Relaxed structures from a DFT study of interstitial Fe at the perfect screw dislocation in Si (Fd-3m)

They can include metastable forms and reference structures, such as a clean host or a free molecule. Learned potentials proposed many of the starting structures, and made any amorphous part.

The defect in the dipole's cell (FeSi576, charge -2, net moment 2.1 μB), relaxed in r2SCAN:
577
Lattice="20.3435 -18.8596 1.9249 19.8426 18.8596 -1.9245 0 0 15.3992" pbc="T T T"
Si 28.886 9.816 -0.955
Si 13.283 8.969 -0.693
Si 26.653 9.071 -0.73
Si 13.277 6.613 -0.626
Si 15.505 9.772 -0.555
Si 24.413 13.01 -0.576
Si 17.761 5.875 -0.461
Si 24.431 5.927 -0.527
Si 19.973 9.038 -0.495
Si 22.194 9.844 -0.536
Si 15.507 12.129 -0.526
Si 22.19 12.202 -0.487
Si 19.979 6.682 -0.45
Si 17.725 12.932 -0.449
Si 17.789 3.522 -0.319
Si 17.706 15.287 -0.32
Si 19.916 16.104 -0.297
Si 15.734 0.364 -0.026
Si 39.061 0.384 0.003
Si 19.851 18.456 -0.049
Si 13.57 -0.455 0.052
Si 5.596 0.445 0.082
Si 24.65 -3.508 0.399
Si 13.505 -2.813 0.363
Si 28.786 0.462 0.43
Si 5.483 2.789 0.36
Si 34.539 3.465 0.388
Si 26.87 -2.7 0.545
Si 11.32 -3.701 0.646
Si 32.311 2.763 0.596
Si 7.715 3.51 0.609
Si 11.304 -6.021 0.72
Si 7.71 5.885 0.704
Si 29.147 -6.661 0.838
Si 29.994 6.664 0.859
Si 30.011 9.024 0.922
Si 9.052 -6.686 1.043
Si 9.925 6.655 1.05
Si 9.926 9.02 0.969
Si 31.362 -5.882 1.174
Si 27.744 5.988 1.182
Si 12.16 9.769 1.186
Si 25.543 9.851 1.24
Si 31.361 -3.499 1.265
Si 27.691 3.663 1.278
Si 14.409 5.844 1.345
Si 25.544 12.215 1.299
Si 6.764 -2.662 1.376
Si 12.204 2.678 1.353
Si 16.631 6.644 1.439
Si 23.317 6.707 1.409
Si 16.626 9.001 1.386
Si 23.316 9.064 1.373
Si 18.847 9.805 1.43
Si 14.383 12.917 1.384
Si 4.546 -3.487 1.498
Si 33.596 -2.784 1.514
Si 14.425 3.486 1.495
Si 21.099 5.903 1.484
Si 18.841 12.16 1.47
Si 21.059 12.968 1.46
Si 10.286 -0.549 1.605
Si 18.912 2.734 1.64
Si 25.52 2.79 1.558
Si 21.122 3.547 1.619
Si 21.033 15.321 1.599
Si 33.511 -0.433 1.818
Si 23.334 -0.385 1.927
Si 2.198 0.416 1.904
Si 12.405 0.354 1.886
Si 18.988 0.384 1.907
Si 25.498 0.43 1.862
Si 35.732 0.361 1.915
Si 16.781 -0.432 1.957
Si 6.675 -0.338 2.029
Si 19.157 -16.124 2.181
Si 21.367 -15.306 2.202
Si 21.281 -3.542 2.212
Si 16.833 -2.785 2.188
Si 21.345 -12.951 2.334
Si 19.088 -6.702 2.341
Si 14.62 -3.592 2.293
Si 23.492 -2.727 2.259
Si 35.666 2.702 2.267
Si 4.357 3.578 2.285
Si 16.874 -12.221 2.375
Si 23.564 -12.147 2.41
Si 16.873 -9.863 2.426
Si 23.565 -9.789 2.441
Si 19.094 -9.058 2.383
Si 14.629 -5.947 2.422
Si 21.306 -5.896 2.351
Si 14.651 -13.028 2.469
Si 25.791 -6.626 2.514
Si 10.155 -2.773 2.513
Si 12.407 -9.096 2.624
Si 25.785 -8.982 2.578
Si 12.413 -6.746 2.632
Si 28.04 -3.487 2.584
Si 31.13 3.549 2.589
Si 28.028 -5.856 2.703
Si 8.812 2.869 2.655
Si 31.131 5.891 2.729
Si 28.774 0.531 2.9
Si 8.71 0.562 2.931
Si 28.888 9.828 2.903
Si 7.934 -5.866 3.033
Si 11.057 5.851 3.042
Si 32.509 -6.737 3.097
Si 28.895 2.858 3.094
Si 26.657 9.075 3.146
Si 7.946 -3.498 3.153
Si 30.252 -2.761 3.218
Si 11.06 3.484 3.185
Si 13.282 6.635 3.227
Si 26.649 6.718 3.16
Si 13.278 8.996 3.158
Si 24.428 5.931 3.335
Si 15.505 9.78 3.293
Si 22.192 9.837 3.312
Si 15.501 12.136 3.32
Si 24.41 12.999 3.263
Si 34.717 -3.586 3.432
Si 17.755 5.866 3.386
Si 19.974 6.675 3.398
Si 19.971 9.031 3.353
Si 22.189 12.195 3.359
Si 17.721 12.938 3.401
Si 36.932 -2.786 3.544
Si 3.399 -2.719 3.479
Si 15.562 2.698 3.477
Si 17.778 3.51 3.527
Si 24.426 3.576 3.475
Si 17.7 15.293 3.532
Si 22.224 2.766 3.574
Si 19.911 16.107 3.557
Si 3.243 -0.379 3.819
Si 36.893 -0.433 3.787
Si 26.739 -0.346 3.758
Si 15.605 0.356 3.833
Si 22.284 0.416 3.837
Si 32.49 0.376 3.846
Si 39.094 0.386 3.836
Si 19.841 18.457 3.829
Si 13.381 -0.461 3.933
Si 20.097 -0.405 3.862
Si 5.407 0.44 3.898
Si 22.492 -16.093 4.101
Si 18.036 -15.344 4.14
Si 17.952 -3.57 4.129
Si 20.163 -2.756 4.108
Si 24.637 -3.492 4.247
Si 13.491 -2.805 4.211
Si 30.387 -0.556 4.172
Si 5.47 2.798 4.21
Si 34.516 3.49 4.247
Si 18.004 -12.988 4.277
Si 24.685 -12.929 4.337
Si 20.224 -12.179 4.268
Si 20.219 -9.823 4.31
Si 15.754 -6.727 4.335
Si 22.437 -6.66 4.302
Si 17.971 -5.925 4.26
Si 13.532 -12.239 4.439
Si 15.754 -9.084 4.366
Si 22.441 -9.018 4.352
Si 24.66 -5.854 4.398
Si 26.855 -2.673 4.371
Si 32.288 2.698 4.393
Si 26.909 -12.149 4.508
Si 13.534 -9.887 4.505
Si 26.911 -9.794 4.519
Si 11.259 -3.527 4.46
Si 7.655 3.684 4.495
Si 11.263 -5.902 4.556
Si 7.67 6.004 4.569
Si 29.15 -6.683 4.69
Si 30.001 6.678 4.711
Si 29.14 -9.042 4.765
Si 9.93 9.025 4.82
Si 30.01 9.033 4.779
Si 9.047 -6.669 4.901
Si 9.922 6.667 4.895
Si 31.403 -6.019 5.012
Si 27.79 5.893 5.038
Si 31.415 -3.699 5.08
Si 27.798 3.518 5.128
Si 12.162 9.77 5.062
Si 25.529 9.873 5.089
Si 6.774 -2.694 5.197
Si 12.214 2.649 5.23
Si 14.407 5.832 5.193
Si 16.627 8.995 5.231
Si 23.31 9.067 5.225
Si 25.53 12.226 5.154
Si 14.386 12.912 5.241
Si 4.554 -3.504 5.336
Si 14.432 3.47 5.349
Si 21.091 5.906 5.335
Si 16.63 6.637 5.287
Si 23.308 6.711 5.261
Si 18.849 9.803 5.277
Si 18.846 12.16 5.314
Si 21.066 12.971 5.307
Si 33.601 -2.807 5.362
Si 25.568 2.787 5.391
Si 21.044 15.328 5.444
Si 8.69 0.532 5.453
Si 18.899 2.735 5.491
Si 21.106 3.552 5.474
Si 6.57 -0.37 5.733
Si 33.661 -0.445 5.677
Si 18.966 0.383 5.736
Si 25.657 0.442 5.685
Si 16.776 -0.434 5.762
Si 23.441 -0.374 5.772
Si 2.203 0.415 5.805
Si 35.831 0.361 5.762
Si 12.303 0.323 5.881
Si 19.168 -16.124 6.027
Si 21.378 -15.313 6.049
Si 16.826 -2.785 6.03
Si 14.616 -3.595 6.138
Si 21.288 -3.532 6.066
Si 23.502 -2.717 6.117
Si 35.673 2.702 6.102
Si 4.358 3.576 6.14
Si 21.351 -12.957 6.182
Si 16.88 -12.212 6.227
Si 19.097 -9.051 6.235
Si 19.092 -6.695 6.194
Si 21.311 -5.888 6.203
Si 14.657 -13.013 6.326
Si 23.57 -12.154 6.259
Si 16.875 -9.855 6.278
Si 23.564 -9.798 6.291
Si 14.63 -5.949 6.264
Si 12.403 -9.086 6.449
Si 25.792 -9.017 6.422
Si 12.406 -6.73 6.436
Si 25.786 -6.655 6.358
Si 28.008 -3.506 6.405
Si 8.819 2.755 6.361
Si 31.122 3.483 6.436
Si 28.011 -5.871 6.545
Si 10.165 -2.883 6.506
Si 31.131 5.853 6.56
Si 30.373 -0.583 6.675
Si 10.267 -0.577 6.783
Si 28.885 9.826 6.754
Si 7.917 -5.862 6.892
Si 30.259 -2.892 6.925
Si 11.04 5.846 6.885
Si 32.51 -6.738 6.993
Si 7.917 -3.497 7.031
Si 11.027 3.478 7.007
Si 26.646 6.726 6.964
Si 13.284 8.963 7.006
Si 26.653 9.076 6.97
Si 28.909 2.764 7.068
Si 13.278 6.609 7.074
Si 15.506 9.765 7.14
Si 24.412 13.013 7.123
Si 17.759 5.876 7.239
Si 24.432 5.929 7.174
Si 19.972 9.038 7.205
Si 22.193 9.845 7.164
Si 15.51 12.119 7.164
Si 22.189 12.204 7.213
Si 17.726 12.929 7.247
Si 34.715 -3.593 7.286
Si 3.418 -2.719 7.32
Si 15.577 2.707 7.338
Si 24.448 3.575 7.31
Si 19.977 6.683 7.252
Si 36.926 -2.788 7.401
Si 22.235 2.768 7.41
Si 17.786 3.522 7.385
Si 17.708 15.283 7.376
Si 19.917 16.103 7.401
Si 32.407 0.319 7.565
Si 22.276 0.415 7.647
Si 3.376 -0.376 7.679
Si 20.074 -0.404 7.693
Si 26.658 -0.373 7.712
Si 36.877 -0.439 7.674
Si 15.734 0.365 7.676
Si 39.066 0.385 7.703
Si 19.854 18.455 7.651
Si 13.571 -0.454 7.753
Si 5.598 0.445 7.781
Si 22.493 -16.091 7.96
Si 18.041 -15.339 7.981
Si 17.943 -3.565 7.977
Si 20.155 -2.754 7.955
Si 28.777 0.541 7.965
Si 18.011 -12.985 8.124
Si 20.229 -12.179 8.114
Si 17.965 -5.921 8.109
Si 24.643 -3.506 8.097
Si 13.506 -2.812 8.063
Si 5.483 2.788 8.06
Si 34.526 3.469 8.086
Si 24.688 -12.929 8.196
Si 20.221 -9.824 8.157
Si 15.749 -9.082 8.218
Si 22.442 -9.019 8.2
Si 15.745 -6.725 8.187
Si 22.437 -6.664 8.151
Si 24.66 -5.865 8.243
Si 26.864 -2.7 8.238
Si 32.307 2.646 8.211
Si 13.522 -12.23 8.29
Si 11.32 -3.699 8.347
Si 7.715 3.508 8.309
Si 26.904 -12.131 8.406
Si 13.521 -9.866 8.352
Si 26.908 -9.781 8.397
Si 11.304 -6.018 8.421
Si 7.709 5.883 8.404
Si 29.146 -6.675 8.537
Si 29.144 -9.037 8.617
Si 30.014 6.67 8.553
Si 30.019 9.03 8.625
Si 9.051 -6.678 8.748
Si 9.925 9.015 8.67
Si 9.924 6.652 8.751
Si 31.368 -5.923 8.871
Si 27.761 6.005 8.873
Si 12.161 9.756 8.889
Si 25.541 9.858 8.937
Si 31.366 -3.558 8.95
Si 27.76 3.684 8.953
Si 14.407 5.845 9.047
Si 25.543 12.22 8.998
Si 6.764 -2.661 9.076
Si 12.202 2.679 9.053
Si 16.63 6.645 9.139
Si 23.317 6.711 9.108
Si 16.625 9.001 9.086
Si 23.314 9.067 9.073
Si 18.846 9.805 9.129
Si 14.389 12.892 9.077
Si 4.545 -3.485 9.198
Si 33.592 -2.813 9.213
Si 25.57 2.797 9.239
Si 14.422 3.488 9.197
Si 21.099 5.904 9.184
Si 18.84 12.16 9.169
Si 21.058 12.968 9.16
Si 10.285 -0.547 9.305
Si 18.914 2.736 9.343
Si 21.125 3.548 9.322
Si 21.031 15.321 9.299
Si 33.488 -0.468 9.507
Si 23.337 -0.379 9.623
Si 35.712 0.35 9.603
Si 2.2 0.416 9.604
Si 12.405 0.355 9.586
Si 18.987 0.386 9.614
Si 25.503 0.437 9.551
Si 16.781 -0.43 9.661
Si 6.675 -0.337 9.729
Si 19.166 -16.122 9.872
Si 21.374 -15.305 9.898
Si 21.281 -3.539 9.912
Si 16.834 -2.784 9.89
Si 35.681 2.695 9.944
Si 21.347 -12.951 10.033
Si 19.089 -6.701 10.041
Si 14.622 -3.59 9.994
Si 23.492 -2.722 9.959
Si 4.357 3.577 9.985
Si 16.879 -12.221 10.074
Si 23.564 -12.147 10.109
Si 16.874 -9.863 10.126
Si 23.564 -9.79 10.141
Si 19.096 -9.057 10.083
Si 14.632 -5.945 10.123
Si 21.308 -5.894 10.051
Si 14.655 -13.026 10.166
Si 25.789 -6.631 10.213
Si 10.155 -2.771 10.214
Si 12.412 -9.09 10.326
Si 25.784 -8.986 10.278
Si 12.416 -6.741 10.332
Si 28.036 -3.5 10.273
Si 31.174 3.479 10.256
Si 28.024 -5.866 10.399
Si 8.81 2.869 10.357
Si 31.154 5.845 10.403
Si 28.795 0.562 10.469
Si 8.709 0.563 10.632
Si 28.89 9.834 10.599
Si 7.932 -5.86 10.735
Si 11.057 5.851 10.743
Si 32.512 -6.755 10.801
Si 28.927 2.864 10.789
Si 26.653 6.732 10.849
Si 26.658 9.084 10.839
Si 7.946 -3.493 10.854
Si 30.256 -2.801 10.876
Si 11.058 3.484 10.886
Si 13.281 6.636 10.931
Si 13.277 8.998 10.865
Si 24.435 5.935 11.029
Si 15.506 9.778 10.996
Si 22.191 9.839 11.012
Si 15.501 12.133 11.023
Si 24.409 13 10.963
Si 34.726 -3.62 11.118
Si 17.754 5.869 11.087
Si 19.974 6.677 11.098
Si 19.97 9.033 11.053
Si 22.187 12.196 11.06
Si 17.72 12.937 11.101
Si 36.931 -2.795 11.238
Si 3.397 -2.718 11.179
Si 15.562 2.7 11.177
Si 17.778 3.513 11.228
Si 24.459 3.581 11.163
Si 17.698 15.292 11.231
Si 22.248 2.769 11.267
Si 19.908 16.106 11.257
Si 26.778 -0.336 11.417
Si 3.243 -0.378 11.52
Si 36.884 -0.443 11.476
Si 32.497 0.343 11.542
Si 15.604 0.357 11.535
Si 22.301 0.419 11.541
Si 39.086 0.381 11.53
Si 19.835 18.456 11.527
Si 13.38 -0.46 11.634
Si 20.109 -0.401 11.565
Si 5.406 0.441 11.599
Si 30.366 -0.587 11.74
Si 22.492 -16.094 11.8
Si 18.046 -15.347 11.827
Si 17.955 -3.568 11.83
Si 20.167 -2.753 11.809
Si 24.646 -3.485 11.943
Si 13.492 -2.804 11.912
Si 5.468 2.798 11.911
Si 34.561 3.483 11.923
Si 18.007 -12.99 11.976
Si 24.684 -12.93 12.037
Si 20.226 -12.18 11.968
Si 20.22 -9.822 12.01
Si 15.756 -6.727 12.035
Si 22.441 -6.657 12.001
Si 17.974 -5.924 11.96
Si 13.539 -12.243 12.137
Si 15.756 -9.084 12.067
Si 22.443 -9.016 12.052
Si 24.664 -5.849 12.096
Si 26.867 -2.664 12.06
Si 32.361 2.68 12.064
Si 26.908 -12.151 12.207
Si 13.538 -9.889 12.204
Si 26.91 -9.796 12.219
Si 11.26 -3.525 12.16
Si 7.653 3.685 12.196
Si 11.265 -5.9 12.256
Si 7.669 6.005 12.27
Si 29.145 -6.686 12.39
Si 30.012 6.664 12.386
Si 29.138 -9.044 12.465
Si 9.929 9.029 12.521
Si 30.016 9.023 12.464
Si 9.048 -6.664 12.6
Si 9.921 6.67 12.596
Si 31.399 -6.024 12.708
Si 27.792 5.916 12.725
Si 31.411 -3.706 12.768
Si 27.822 3.553 12.815
Si 12.158 9.782 12.766
Si 25.53 9.871 12.789
Si 6.772 -2.692 12.897
Si 12.213 2.649 12.93
Si 14.407 5.833 12.894
Si 16.627 8.999 12.935
Si 23.31 9.067 12.923
Si 25.53 12.225 12.853
Si 14.386 12.911 12.946
Si 4.552 -3.503 13.036
Si 33.613 -2.86 13.041
Si 14.432 3.471 13.05
Si 21.094 5.907 13.032
Si 16.63 6.64 12.989
Si 23.311 6.71 12.958
Si 18.849 9.805 12.978
Si 18.845 12.162 13.016
Si 21.065 12.971 13.008
Si 25.593 2.802 13.09
Si 21.042 15.328 13.144
Si 8.69 0.533 13.154
Si 18.906 2.736 13.186
Si 21.116 3.552 13.165
Si 33.667 -0.524 13.347
Si 6.569 -0.369 13.434
Si 18.971 0.384 13.435
Si 25.714 0.458 13.37
Si 16.78 -0.434 13.461
Si 23.483 -0.366 13.469
Si 35.821 0.338 13.452
Si 2.198 0.414 13.504
Si 12.301 0.323 13.581
Si 19.163 -16.128 13.724
Si 21.374 -15.316 13.748
Si 16.828 -2.785 13.729
Si 14.617 -3.595 13.837
Si 21.298 -3.527 13.766
Si 23.516 -2.712 13.816
Si 35.671 2.679 13.797
Si 4.355 3.577 13.841
Si 21.35 -12.96 13.883
Si 16.882 -12.214 13.927
Si 19.099 -9.05 13.935
Si 19.095 -6.693 13.894
Si 21.316 -5.884 13.903
Si 14.662 -13.019 14.025
Si 23.568 -12.154 13.96
Si 16.878 -9.856 13.978
Si 23.564 -9.799 13.991
Si 14.632 -5.949 13.963
Si 12.406 -9.088 14.147
Si 25.791 -9.017 14.122
Si 12.408 -6.731 14.134
Si 25.786 -6.655 14.058
Si 28.007 -3.5 14.1
Si 8.819 2.756 14.061
Si 31.225 3.531 14.057
Si 28.009 -5.865 14.244
Si 10.164 -2.883 14.206
Si 30.298 -0.601 14.209
Si 31.122 5.866 14.259
Si 10.266 -0.577 14.483
Si 7.917 -5.862 14.591
Si 30.261 -2.875 14.61
Si 11.041 5.847 14.585
Si 32.503 -6.722 14.698
Si 7.916 -3.497 14.731
Si 11.027 3.479 14.707
Si 26.646 6.722 14.664
Si 28.822 2.808 14.792
Si 34.715 -3.597 14.99
Si 3.417 -2.72 15.021
Fe 30.641 1.511 15.013
Si 15.579 2.706 15.034
Si 24.445 3.572 15.005
Si 36.925 -2.789 15.102
Si 22.235 2.767 15.105
Si 32.481 0.247 15.23
Si 22.293 0.414 15.34
Si 3.373 -0.377 15.378
Si 20.086 -0.404 15.388
Si 26.675 -0.367 15.424
Si 36.873 -0.44 15.372
Si 22.487 -16.091 15.662
Si 18.035 -15.349 15.684
Si 17.946 -3.564 15.676
Si 20.159 -2.754 15.653
Si 18.006 -12.992 15.825
Si 20.225 -12.183 15.814
Si 17.966 -5.921 15.808
Si 24.688 -12.927 15.896
Si 20.22 -9.827 15.858
Si 15.75 -9.083 15.917
Si 22.44 -9.021 15.9
Si 15.746 -6.725 15.886
Si 22.437 -6.665 15.851
Si 24.66 -5.865 15.943
Si 13.521 -12.235 15.988
Si 26.904 -12.127 16.106
Si 13.523 -9.869 16.051
Si 26.91 -9.776 16.097
Si 29.146 -9.027 16.317
